Relaxed structures: Im-3m Li(110) on Cmcm FeAl6(001)

14 cells of Li(110) on 5 of FeAl6(001), with [2-2-1] along [1-30]; the film is strained by +0.3% and −1.7% in the plane and +0.2% along its normal. The learned potential PET-MAD placed the film on the substrate, for up to three pairs of terminations. DFT then relaxed up to 6 Å on each side of the interface, with the rest of the substrate held and the rest of the film rigid, and the same atoms of each slab alone.

The interface (Al90Fe15Li70), relaxed in r2SCAN+rVV10:
175
Lattice="-9.0632 4.8275 0 -6.2563 -9.655 0 0 0 35.84" pbc="T T F"
Al -11.707 -5.661 6.558
Al -6.83 -5.661 6.558
Al -11.017 -0.834 6.558
Al -6.14 -0.834 6.558
Al -1.264 -0.834 6.558
Al -14.332 -4.407 6.66
Al -9.455 -4.407 6.66
Al -4.579 -4.407 6.66
Al -8.765 0.421 6.66
Al -3.889 0.421 6.66
Al -7.87 -7.944 7.279
Al -12.057 -3.116 7.279
Al -7.181 -3.116 7.279
Al -2.304 -3.116 7.279
Al -6.491 1.711 7.279
Al -10.347 -7.161 8.585
Al -5.471 -7.161 8.585
Al -9.657 -2.334 8.585
Al -4.781 -2.334 8.585
Al -8.967 2.494 8.585
Fe -6.51 -9.499 8.802
Fe -10.696 -4.671 8.802
Fe -5.82 -4.671 8.802
Fe -10.006 0.156 8.802
Fe -5.13 0.156 8.802
Al -13.174 -5.405 8.918
Al -8.297 -5.405 8.918
Al -12.484 -0.578 8.918
Al -7.607 -0.578 8.918
Al -2.731 -0.578 8.918
Al -7.83 -7.955 9.989
Al -12.017 -3.127 9.989
Al -7.14 -3.127 9.989
Al -2.264 -3.127 9.989
Al -6.45 1.7 9.989
Al -11.399 -5.72 10.923
Al -6.522 -5.72 10.923
Al -14.444 -3.919 10.931
Al -9.568 -3.918 10.931
Al -4.691 -3.918 10.931
Al -10.709 -0.893 10.923
Al -5.832 -0.893 10.923
Al -0.956 -0.893 10.923
Al -8.878 0.909 10.931
Al -4.001 0.909 10.931
Al -8.966 -6.53 11.78
Al -13.153 -1.703 11.78
Al -8.276 -1.703 11.78
Al -3.4 -1.703 11.78
Al -7.586 3.125 11.78
Al -6.463 -7.37 13.093
Fe -10.283 -5.012 13.093
Fe -5.407 -5.012 13.093
Al -12.676 -4.299 13.093
Al -7.799 -4.299 13.093
Al -2.923 -4.299 13.093
Al -10.65 -2.542 13.093
Al -5.774 -2.542 13.093
Fe -9.593 -0.184 13.093
Fe -4.717 -0.184 13.093
Al -7.109 0.528 13.093
Al -2.233 0.528 13.093
Al -9.96 2.285 13.093
Al -5.084 2.285 13.093
Fe -8.903 4.643 13.093
Al -8.969 -6.529 14.401
Al -13.148 -1.724 14.395
Al -8.284 -1.699 14.418
Al -3.39 -1.721 14.404
Al -7.587 3.127 14.397
Al -5.868 -0.824 15.246
Al -8.826 0.889 15.244
Al -11.447 -5.629 15.283
Al -6.555 -5.642 15.283
Al -14.361 -3.968 15.286
Al -9.489 -3.958 15.278
Al -4.597 -3.982 15.272
Al -10.778 -0.789 15.267
Al -1.002 -0.821 15.265
Al -3.92 0.868 15.262
Al -7.756 -7.905 16.147
Al -6.384 1.742 16.131
Al -11.959 -3.069 16.208
Al -7.085 -3.078 16.207
Al -2.24 -3.049 16.26
Fe -6.463 -9.461 17.342
Fe -9.918 0.23 17.305
Fe -5.07 0.202 17.327
Fe -10.597 -4.606 17.364
Fe -5.712 -4.617 17.36
Al -4.755 -2.247 17.407
Al -7.54 -0.495 17.402
Al -8.919 2.565 17.44
Al -10.297 -7.064 17.458
Al -5.396 -7.079 17.518
Al -13.129 -5.285 17.532
Al -8.205 -5.252 17.509
Al -9.603 -2.222 17.47
Al -2.685 -0.432 17.459
Al -12.362 -0.466 17.556
Al -7.747 -7.93 18.789
Al -6.323 1.705 18.773
Al -11.879 -3.203 18.876
Al -6.949 -3.11 18.911
Al -11.041 1.651 18.995
Li -8.648 0.615 19.608
Li -14.459 -3.832 19.743
Li -4.517 -3.81 19.673
Li -3.903 -1.329 19.721
Li -9.327 -6.034 19.818
Li -11.749 -5.616 19.831
Li -6.699 -5.601 19.815
Li -10.613 -0.913 19.773
Li -6.235 -0.691 19.812
Li -1.371 -0.653 19.811
Li -3.985 1.155 19.784
Li -9.426 -3.545 19.861
Li -8.146 3.257 19.902
Li -4.247 -6.24 20.027
Li -8.184 -8.089 21.72
Li -6.594 1.875 21.704
Li -2.455 -2.245 21.828
Li -12.684 -3.913 21.888
Li -7.69 -1.541 21.861
Li -5.42 -3.235 22.105
Li -8.012 -4.647 22.225
Li -9.374 0.86 22.246
Li -10.348 -2.571 22.292
Li -12.192 -0.318 22.287
Li -4.516 -0.078 22.337
Li -5.758 -6.708 22.378
Li -10.536 -6.125 22.387
Li -8.915 4.211 22.405
Li -5.973 -8.501 24.648
Li -8.116 -6.432 24.648
Li -12.894 -5.742 24.648
Li -5.481 -5.052 24.648
Li -10.258 -4.363 24.648
Li -2.845 -3.673 24.648
Li -7.623 -2.983 24.648
Li -12.401 -2.294 24.648
Li -4.988 -1.604 24.648
Li -9.766 -0.914 24.648
Li -2.352 -0.225 24.648
Li -7.13 0.465 24.648
Li -4.495 1.844 24.648
Li -9.273 2.534 24.648
Li -8.366 -8.151 27.065
Li -5.73 -6.771 27.065
Li -10.508 -6.082 27.065
Li -7.873 -4.703 27.065
Li -12.651 -4.013 27.065
Li -5.237 -3.323 27.065
Li -10.015 -2.634 27.065
Li -2.602 -1.944 27.065
Li -7.38 -1.254 27.065
Li -12.158 -0.565 27.065
Li -4.745 0.125 27.065
Li -9.523 0.815 27.065
Li -6.887 2.194 27.065
Li -9.03 4.263 27.065
Li -5.989 -8.49 29.427
Li -8.132 -6.421 29.427
Li -12.91 -5.731 29.427
Li -5.496 -5.042 29.427
Li -10.274 -4.352 29.427
Li -2.861 -3.662 29.427
Li -7.639 -2.972 29.427
Li -12.417 -2.283 29.427
Li -5.003 -1.593 29.427
Li -9.781 -0.904 29.427
Li -2.368 -0.214 29.427
Li -7.146 0.476 29.427
Li -4.511 1.855 29.427
Li -9.289 2.545 29.427

The strained slab of Im-3m Li(110) alone (Li70), relaxed in r2SCAN+rVV10:
70
Lattice="-9.0632 4.8275 0 -6.2563 -9.655 0 0 0 23.04" pbc="T T F"
Li -5.967 -8.478 6.744
Li -8.11 -6.409 6.744
Li -12.888 -5.72 6.744
Li -5.475 -5.03 6.744
Li -10.253 -4.34 6.744
Li -2.839 -3.651 6.744
Li -7.617 -2.961 6.744
Li -12.395 -2.271 6.744
Li -4.982 -1.582 6.744
Li -9.76 -0.892 6.744
Li -2.346 -0.203 6.744
Li -7.124 0.487 6.744
Li -4.489 1.866 6.744
Li -9.267 2.556 6.744
Li -8.344 -8.139 9.104
Li -5.709 -6.76 9.104
Li -10.487 -6.071 9.104
Li -7.851 -4.691 9.104
Li -12.629 -4.002 9.104
Li -5.216 -3.312 9.104
Li -9.994 -2.622 9.104
Li -2.581 -1.933 9.104
Li -7.359 -1.243 9.104
Li -12.137 -0.553 9.104
Li -4.723 0.136 9.104
Li -9.501 0.826 9.104
Li -6.866 2.205 9.104
Li -9.008 4.274 9.104
Li -5.95 -8.49 11.517
Li -8.093 -6.421 11.517
Li -12.871 -5.732 11.517
Li -5.458 -5.042 11.517
Li -10.236 -4.352 11.517
Li -2.822 -3.663 11.517
Li -7.6 -2.973 11.517
Li -12.378 -2.283 11.517
Li -4.965 -1.594 11.517
Li -9.743 -0.904 11.517
Li -2.33 -0.214 11.517
Li -7.108 0.475 11.517
Li -4.472 1.855 11.517
Li -9.25 2.544 11.517
Li -8.343 -8.14 13.934
Li -5.707 -6.761 13.934
Li -10.486 -6.071 13.934
Li -7.85 -4.692 13.934
Li -12.628 -4.003 13.934
Li -5.215 -3.313 13.934
Li -9.993 -2.623 13.934
Li -2.579 -1.934 13.934
Li -7.357 -1.244 13.934
Li -12.135 -0.554 13.934
Li -4.722 0.135 13.934
Li -9.5 0.825 13.934
Li -6.865 2.204 13.934
Li -9.007 4.273 13.934
Li -5.966 -8.479 16.296
Li -8.109 -6.41 16.296
Li -12.887 -5.721 16.296
Li -5.473 -5.031 16.296
Li -10.251 -4.341 16.296
Li -2.838 -3.652 16.296
Li -7.616 -2.962 16.296
Li -12.394 -2.272 16.296
Li -4.981 -1.583 16.296
Li -9.759 -0.893 16.296
Li -2.345 -0.204 16.296
Li -7.123 0.486 16.296
Li -4.488 1.865 16.296
Li -9.266 2.555 16.296

The interface (Al90Fe15Li70), relaxed in r2SCAN+rVV10:
175
Lattice="-9.0632 4.8275 0 -6.2563 -9.655 0 0 0 35.84" pbc="T T F"
Al -10.383 -7.114 6.517
Al -5.506 -7.114 6.517
Al -13.068 -5.204 6.516
Al -8.192 -5.204 6.516
Al -9.693 -2.286 6.517
Al -4.816 -2.287 6.517
Al -12.379 -0.377 6.516
Al -7.502 -0.377 6.516
Al -2.626 -0.377 6.516
Al -9.003 2.541 6.517
Fe -6.392 -9.499 6.771
Fe -10.579 -4.671 6.771
Fe -5.702 -4.671 6.771
Fe -9.889 0.156 6.771
Fe -5.012 0.156 6.771
Al -7.806 -7.864 7.626
Al -11.992 -3.037 7.626
Al -7.116 -3.037 7.626
Al -2.239 -3.037 7.626
Al -6.426 1.791 7.626
Al -11.454 -5.621 8.762
Al -6.577 -5.621 8.762
Al -14.394 -3.941 8.761
Al -9.517 -3.941 8.761
Al -4.641 -3.941 8.761
Al -10.764 -0.793 8.762
Al -5.887 -0.793 8.762
Al -1.01 -0.793 8.762
Al -8.827 0.887 8.761
Al -3.951 0.887 8.761
Al -8.977 -6.519 9.536
Al -13.163 -1.692 9.536
Al -8.287 -1.692 9.536
Al -3.41 -1.692 9.536
Al -7.597 3.136 9.536
Al -6.472 -7.362 10.897
Fe -10.285 -5.011 10.931
Fe -5.408 -5.011 10.931
Al -12.686 -4.289 10.897
Al -7.81 -4.289 10.897
Al -2.933 -4.289 10.897
Al -10.658 -2.534 10.897
Al -5.782 -2.534 10.897
Fe -9.595 -0.183 10.931
Fe -4.719 -0.183 10.931
Al -7.12 0.539 10.897
Al -2.244 0.539 10.897
Al -9.968 2.293 10.897
Al -5.092 2.293 10.897
Fe -8.905 4.644 10.931
Al -8.966 -6.53 12.201
Al -13.153 -1.703 12.201
Al -8.276 -1.703 12.201
Al -3.4 -1.703 12.201
Al -7.586 3.125 12.201
Al -11.413 -5.706 13.074
Al -6.535 -5.706 13.081
Al -14.413 -3.93 13.078
Al -9.516 -3.944 13.066
Al -4.637 -3.949 13.069
Al -10.738 -0.861 13.082
Al -5.869 -0.853 13.087
Al -0.993 -0.857 13.082
Al -8.825 0.876 13.069
Al -3.954 0.885 13.08
Al -7.815 -7.926 14.036
Al -11.983 -3.11 13.967
Al -7.101 -3.102 13.971
Al -2.24 -3.104 13.982
Al -6.424 1.723 14.001
Al -8.236 -5.383 15.143
Fe -6.48 -9.489 15.227
Al -13.12 -5.378 15.152
Fe -10.648 -4.665 15.211
Fe -5.78 -4.641 15.228
Al -12.44 -0.558 15.186
Al -7.57 -0.522 15.223
Al -2.696 -0.525 15.228
Fe -9.974 0.188 15.241
Fe -5.108 0.188 15.25
Al -10.294 -7.129 15.309
Al -5.425 -7.125 15.345
Al -9.589 -2.293 15.292
Al -4.72 -2.288 15.284
Al -8.908 2.518 15.261
Al -11.907 -3.163 16.598
Al -2.213 -3.191 16.629
Al -7.049 -3.129 16.619
Al -7.738 -8.02 16.737
Al -6.392 1.68 16.681
Al -14.264 -4.197 17.334
Al -9.38 -4.232 17.318
Al -4.612 -4.156 17.394
Al -1.015 -0.935 17.41
Al -3.907 0.773 17.443
Al -11.552 -5.669 17.488
Al -6.754 -5.671 17.483
Al -10.88 -0.891 17.473
Al -5.964 -0.847 17.468
Al -8.826 0.755 17.457
Al -13.29 -1.869 18.375
Al -8.409 -1.83 18.434
Al -3.475 -1.811 18.401
Al -7.692 3.019 18.575
Al -9.01 -6.671 18.719
Li -10.757 -3.026 19.296
Li -5.888 -2.653 19.383
Li -6.447 -7.749 19.495
Li -2.265 0.318 19.51
Li -5.192 2.217 19.468
Li -3.201 -4.249 19.603
Li -7.338 0.477 19.609
Li -10.019 2.33 19.642
Li -13.04 -4.455 19.698
Li -8.181 -4.257 19.675
Li -4.81 -0.294 19.943
Li -5.704 -5.181 19.987
Li -9.917 -0.443 20.025
Li -12.662 -1.989 20.962
Li -10.575 -5.428 21.234
Li -7.503 -1.536 21.591
Li -7.066 2.664 21.573
Li -8.85 -7.673 21.727
Li -2.901 -1.788 21.718
Li -0.254 -0.23 21.962
Li -5.268 -3.322 22.202
Li -10.099 -2.539 22.21
Li -9.285 1.029 22.315
Li -5.95 -6.763 22.366
Li -7.883 -4.623 22.366
Li -11.91 -0.081 22.432
Li -5.278 0.44 22.391
Li -12.746 -4.083 22.519
Li -6.051 -8.351 24.629
Li -8.194 -6.282 24.629
Li -12.972 -5.592 24.629
Li -5.558 -4.902 24.629
Li -10.336 -4.213 24.629
Li -2.923 -3.523 24.629
Li -7.701 -2.834 24.629
Li -12.479 -2.144 24.629
Li -5.066 -1.454 24.629
Li -9.844 -0.765 24.629
Li -2.43 -0.075 24.629
Li -7.208 0.615 24.629
Li -4.573 1.994 24.629
Li -9.351 2.684 24.629
Li -8.443 -8.001 27.047
Li -5.808 -6.622 27.047
Li -10.586 -5.932 27.047
Li -7.951 -4.553 27.047
Li -12.729 -3.863 27.047
Li -5.315 -3.174 27.047
Li -10.093 -2.484 27.047
Li -2.68 -1.794 27.047
Li -7.458 -1.105 27.047
Li -12.236 -0.415 27.047
Li -4.823 0.275 27.047
Li -9.601 0.964 27.047
Li -6.965 2.344 27.047
Li -9.108 4.413 27.047
Li -6.067 -8.34 29.409
Li -8.209 -6.271 29.409
Li -12.987 -5.581 29.409
Li -5.574 -4.892 29.409
Li -10.352 -4.202 29.409
Li -2.939 -3.512 29.409
Li -7.717 -2.823 29.409
Li -12.495 -2.133 29.409
Li -5.081 -1.443 29.409
Li -9.859 -0.754 29.409
Li -2.446 -0.064 29.409
Li -7.224 0.625 29.409
Li -4.588 2.005 29.409
Li -9.367 2.694 29.409

The interface (Al90Fe15Li70), relaxed in r2SCAN+rVV10:
175
Lattice="-9.0632 4.8275 0 -6.2563 -9.655 0 0 0 38.4" pbc="T T F"
Al -7.715 -7.979 7.316
Al -11.902 -3.151 7.316
Al -7.025 -3.151 7.316
Al -2.149 -3.151 7.316
Al -6.335 1.676 7.316
Al -10.218 -7.14 8.491
Al -5.341 -7.141 8.491
Al -13.065 -5.384 8.499
Al -8.189 -5.384 8.499
Al -9.528 -2.313 8.491
Al -4.651 -2.313 8.491
Al -12.375 -0.556 8.499
Al -7.499 -0.556 8.499
Al -2.622 -0.556 8.499
Al -8.838 2.514 8.491
Fe -6.426 -9.459 8.701
Fe -10.612 -4.632 8.701
Fe -5.736 -4.632 8.701
Fe -9.922 0.196 8.701
Fe -5.046 0.196 8.701
Al -7.733 -7.953 9.935
Al -11.919 -3.126 9.935
Al -7.043 -3.126 9.935
Al -2.166 -3.126 9.935
Al -6.353 1.702 9.935
Al -11.428 -5.668 10.749
Al -6.552 -5.668 10.749
Al -14.35 -3.97 10.748
Al -9.474 -3.97 10.748
Al -4.597 -3.97 10.748
Al -10.738 -0.841 10.749
Al -5.862 -0.841 10.749
Al -0.985 -0.841 10.749
Al -8.784 0.858 10.748
Al -3.907 0.858 10.748
Al -8.979 -6.516 11.594
Al -13.166 -1.688 11.594
Al -8.289 -1.688 11.594
Al -3.413 -1.688 11.594
Al -7.599 3.139 11.594
Al -6.463 -7.37 12.911
Fe -10.283 -5.012 12.911
Fe -5.407 -5.012 12.911
Al -12.676 -4.299 12.911
Al -7.799 -4.299 12.911
Al -2.923 -4.299 12.911
Al -10.65 -2.542 12.911
Al -5.774 -2.542 12.911
Fe -9.593 -0.184 12.911
Fe -4.717 -0.184 12.911
Al -7.109 0.528 12.911
Al -2.233 0.528 12.911
Al -9.96 2.285 12.911
Al -5.084 2.285 12.911
Fe -8.903 4.643 12.911
Al -8.966 -6.53 14.225
Al -13.153 -1.703 14.225
Al -8.276 -1.703 14.225
Al -3.4 -1.703 14.225
Al -7.586 3.125 14.225
Al -11.435 -5.657 15.08
Al -6.544 -5.685 15.081
Al -14.352 -3.956 15.084
Al -4.607 -3.974 15.078
Al -9.507 -3.937 15.086
Al -10.735 -0.874 15.093
Al -5.868 -0.837 15.08
Al -0.999 -0.821 15.065
Al -8.765 0.826 15.066
Al -3.887 0.848 15.078
Al -2.169 -3.133 15.939
Al -7.751 -7.932 15.998
Al -11.959 -3.089 16.047
Al -7.071 -3.104 15.996
Al -6.348 1.712 15.96
Al -8.852 2.543 17.126
Fe -6.399 -9.476 17.231
Al -10.251 -7.098 17.232
Al -13.075 -5.351 17.238
Al -8.239 -5.333 17.173
Fe -5.759 -4.635 17.244
Al -4.687 -2.288 17.206
Fe -9.904 0.173 17.211
Fe -4.994 0.183 17.217
Al -5.383 -7.099 17.288
Fe -10.63 -4.638 17.265
Al -9.582 -2.297 17.319
Al -12.404 -0.499 17.269
Al -7.495 -0.514 17.29
Al -2.603 -0.547 17.276
Al -2.245 -3.104 18.6
Al -6.343 1.705 18.621
Al -7.705 -7.968 18.659
Al -11.938 -3.034 18.747
Al -7.148 -3 18.689
Al -8.755 0.998 19.302
Al -6.718 -5.572 19.374
Al -9.437 -4.156 19.444
Al -14.315 -4.029 19.421
Al -4.647 -3.904 19.391
Al -0.837 -1.054 19.372
Al -5.712 -0.911 19.415
Al -3.823 0.88 19.373
Al -11.54 -5.693 19.451
Al -10.692 -0.77 19.456
Li -8.725 -6.944 20.907
Li -3.253 -1.492 20.866
Li -7.546 3.079 20.934
Li -8.009 -0.929 21.167
Li -12.778 -3.738 21.504
Li -10.135 1.583 21.512
Li -3.435 -4.991 21.602
Li -7.865 -4.248 21.607
Li -5.642 -2.649 21.63
Li -10.362 -2.43 21.633
Li -5.479 1.013 21.55
Li -5.856 -6.653 21.658
Li -0.613 0.246 21.713
Li -10.686 -5.479 21.979
Li -2.954 0.499 23.629
Li -7.727 1.132 23.808
Li -13.403 -5.204 23.909
Li -3.35 -2.981 23.916
Li -10.309 -0.38 23.937
Li -8.516 -5.965 23.983
Li -5.845 -4.564 23.997
Li -8.077 -2.455 23.979
Li -12.817 -1.915 24.017
Li -5.592 -0.954 23.997
Li -9.868 3.203 24.041
Li -6.428 -7.953 24.176
Li -10.662 -3.814 24.202
Li -5.07 2.454 24.171
Li -8.842 -7.591 26.459
Li -6.207 -6.212 26.459
Li -10.985 -5.522 26.459
Li -3.571 -4.833 26.459
Li -8.349 -4.143 26.459
Li -13.127 -3.453 26.459
Li -5.714 -2.764 26.459
Li -10.492 -2.074 26.459
Li -3.079 -1.385 26.459
Li -7.857 -0.695 26.459
Li -0.443 -0.005 26.459
Li -5.221 0.684 26.459
Li -9.999 1.374 26.459
Li -7.364 2.753 26.459
Li -6.457 -7.931 28.876
Li -8.599 -5.862 28.876
Li -13.377 -5.173 28.876
Li -5.964 -4.483 28.876
Li -10.742 -3.793 28.876
Li -3.328 -3.104 28.876
Li -8.106 -2.414 28.876
Li -12.884 -1.724 28.876
Li -5.471 -1.035 28.876
Li -10.249 -0.345 28.876
Li -2.836 0.344 28.876
Li -7.614 1.034 28.876
Li -4.978 2.413 28.876
Li -9.756 3.103 28.876
Li -8.858 -7.58 31.238
Li -6.222 -6.201 31.238
Li -11 -5.512 31.238
Li -3.587 -4.822 31.238
Li -8.365 -4.132 31.238
Li -13.143 -3.443 31.238
Li -5.73 -2.753 31.238
Li -10.508 -2.063 31.238
Li -3.094 -1.374 31.238
Li -7.872 -0.684 31.238
Li -0.459 0.006 31.238
Li -5.237 0.695 31.238
Li -10.015 1.385 31.238
Li -7.38 2.764 31.238
